Relaxed structures: Al on AlGaAs2(110)

The contact is strained to fit the semiconductor's face, in one or more orientations, and the learned potential PET-MAD chose the terminations. DFT then relaxed each cell, with the semiconductor's middle held.

A periodic cell with two interfaces (Al47As30Ga12), relaxed in r2SCAN:
89
Lattice="4.0147 5.6667 0 -4.0147 5.6667 0 -3.9556 -0.0156 41.0638" pbc="T T T"
Al -2.007 2.833 0
Al 2.007 2.833 0
As 0 4.245 0
As 0 9.911 0
Ga -4.015 5.667 2.007
Ga 0 5.667 2.007
As -2.007 7.089 2.007
As 2.007 7.089 2.007
Al -2.007 2.833 4.015
As 0 4.245 4.015
Al -2.007 8.5 4.015
As 0 9.911 4.015
Ga -4.015 5.667 6.022
Ga 0 5.667 6.022
As -2.007 7.089 6.022
As 2.007 7.089 6.022
Al -2.006 2.836 8.042
As 0.001 4.262 8.042
Al -2.011 8.506 8.023
As -0.003 9.92 8.037
Ga -4.027 5.667 10.05
Ga 0.008 5.694 10.048
As -2.019 7.089 10.024
As -1.999 1.451 10.075
Al -2.018 8.513 12.01
Al -1.985 2.875 12.094
As -4.019 4.241 12.059
As 0.01 4.314 12.091
As -2.052 7.04 14.01
As -1.993 1.526 14.144
Al -4.116 5.607 14.108
Al 0.094 5.663 14.205
Al -2.858 9.01 15.393
Al -1.017 1.884 16.492
Al -4.753 4.61 16.498
Al -0.91 4.666 16.637
Al -0.884 7.439 16.642
Al -2.885 3.225 17.937
Al 1.168 6.033 17.933
Al -2.903 6.098 17.951
Al -2.888 8.871 18.036
Al -0.859 1.827 19.301
Al -4.897 4.629 19.282
Al -0.88 4.642 19.329
Al -0.859 7.473 19.336
Al -2.895 3.234 20.653
Al -2.891 6.089 20.675
Al 1.134 6.073 20.659
Al -2.901 8.897 20.712
Al -0.898 1.827 21.981
Al -4.901 4.652 22.004
Al -0.89 4.653 22.022
Al -0.885 7.49 21.99
Al -2.908 6.105 23.349
Al -2.93 3.23 23.362
Al 1.072 6.083 23.366
Al -2.949 8.899 23.381
Al -4.846 4.619 24.683
Al -0.866 4.607 24.722
Al -1.041 1.893 24.77
Al -1.019 7.569 24.767
Al -0.008 5.634 27.018
Al -4.017 5.654 27.016
As -1.995 7.091 27.038
As -2.004 1.415 27.051
Al -1.952 2.842 29.032
As -3.954 4.24 29.024
As 0.057 4.235 29.035
Al -1.949 8.515 29.026
Ga -3.964 5.665 31.027
Ga 0.05 5.662 31.033
As -5.972 7.081 31.027
As -1.955 7.084 31.021
Al -1.952 2.821 33.035
As -3.958 4.239 33.032
Al -1.951 8.487 33.033
As -3.958 9.904 33.035
Ga -3.956 5.651 35.042
Ga 0.059 5.651 35.042
As -5.963 7.073 35.042
As -1.948 7.073 35.042
Al -1.948 2.818 37.049
As -3.956 4.229 37.049
Al -1.948 8.484 37.049
As -3.956 9.896 37.049
Ga -3.956 5.651 39.057
Ga 0.059 5.651 39.057
As -5.963 7.073 39.057
As -1.948 7.073 39.057

A periodic cell with two interfaces (Al55As30Ga12), relaxed in r2SCAN:
97
Lattice="0 5.6667 0 -8.0294 0 0 -1.3428 -1.4877 43.8426" pbc="T T T"
Al -6.022 2.833 0
Al -2.007 2.833 0
As -4.015 4.245 0
As 0 4.245 0
Ga -8.029 0 2.007
Ga -4.015 0 2.007
As -6.022 1.422 2.007
As -2.007 1.422 2.007
Al -6.022 2.833 4.015
Al -2.007 2.833 4.015
As -8.029 4.245 4.015
As -4.015 4.245 4.015
Ga -8.029 0 6.022
Ga -4.015 0 6.022
As -6.022 1.422 6.022
As -2.007 1.422 6.022
Al -6.027 2.841 8.031
Al -2.013 2.834 8.031
As -8.038 4.247 8.03
As -4.016 4.247 8.033
Ga -8.04 0.018 10.022
Ga -4.026 0.022 10.023
As -6.033 1.411 10.03
As -2.019 1.43 10.046
Al -6.038 2.789 12.046
As -8.04 4.255 12.028
As -4.038 4.26 12.035
Al -2.029 2.809 12.073
Al -2.01 1.759 14.429
Al -7.356 2.009 14.394
Al -4.712 1.992 14.389
Al -7.472 4.927 14.363
Al -4.621 4.915 14.373
Al -3.354 3.419 16.309
Al -0.71 3.42 16.308
Al -6.039 3.484 16.335
Al -3.34 0.525 16.385
Al -0.682 0.524 16.393
Al -6.032 0.631 16.397
Al -7.373 2.027 18.435
Al -4.702 2.028 18.428
Al -2.019 2.015 18.406
Al -7.369 4.824 18.442
Al -4.7 4.837 18.423
Al -2.014 4.854 18.413
Al -3.362 0.581 20.418
Al -0.68 0.605 20.434
Al -3.366 3.417 20.45
Al -6.043 0.589 20.455
Al -6.042 3.43 20.456
Al -0.668 3.449 20.456
Al -7.388 2.007 22.474
Al -4.701 1.999 22.484
Al -2.021 1.99 22.476
Al -4.702 4.895 22.503
Al -2.012 4.86 22.488
Al -7.374 -0.722 22.576
Al -6.055 3.424 24.447
Al -8.7 3.384 24.477
Al -3.362 3.452 24.464
Al -3.376 0.752 24.609
Al -8.697 0.609 24.732
Al -6.066 0.621 24.741
Al -4.705 4.725 26.422
Al -1.999 4.728 26.432
Al -7.332 1.358 27.342
Al -3.338 1.266 27.742
As -5.313 2.785 27.845
As -1.356 2.77 27.81
As -7.355 0.004 29.588
As -3.341 -0.069 29.844
Al -5.375 4.203 29.848
Al -1.306 4.196 29.827
Al -7.36 1.338 31.703
Al -3.344 1.375 31.817
As -5.368 2.768 31.83
As -1.321 2.771 31.821
As -3.346 -0.066 33.813
As -7.361 -0.05 33.76
Ga -5.364 4.189 33.825
Ga -1.328 4.189 33.82
Al -7.363 1.344 35.794
Al -3.347 1.349 35.814
As -5.357 2.76 35.822
As -1.338 2.761 35.819
As -7.365 -0.065 37.821
As -3.35 -0.065 37.821
Ga -5.358 4.179 37.821
Ga -1.343 4.179 37.821
Al -7.365 1.346 39.828
Al -3.35 1.346 39.828
As -5.358 2.757 39.828
As -1.343 2.757 39.828
As -7.365 -0.065 41.835
As -3.35 -0.065 41.835
Ga -5.358 4.179 41.835
Ga -1.343 4.179 41.835
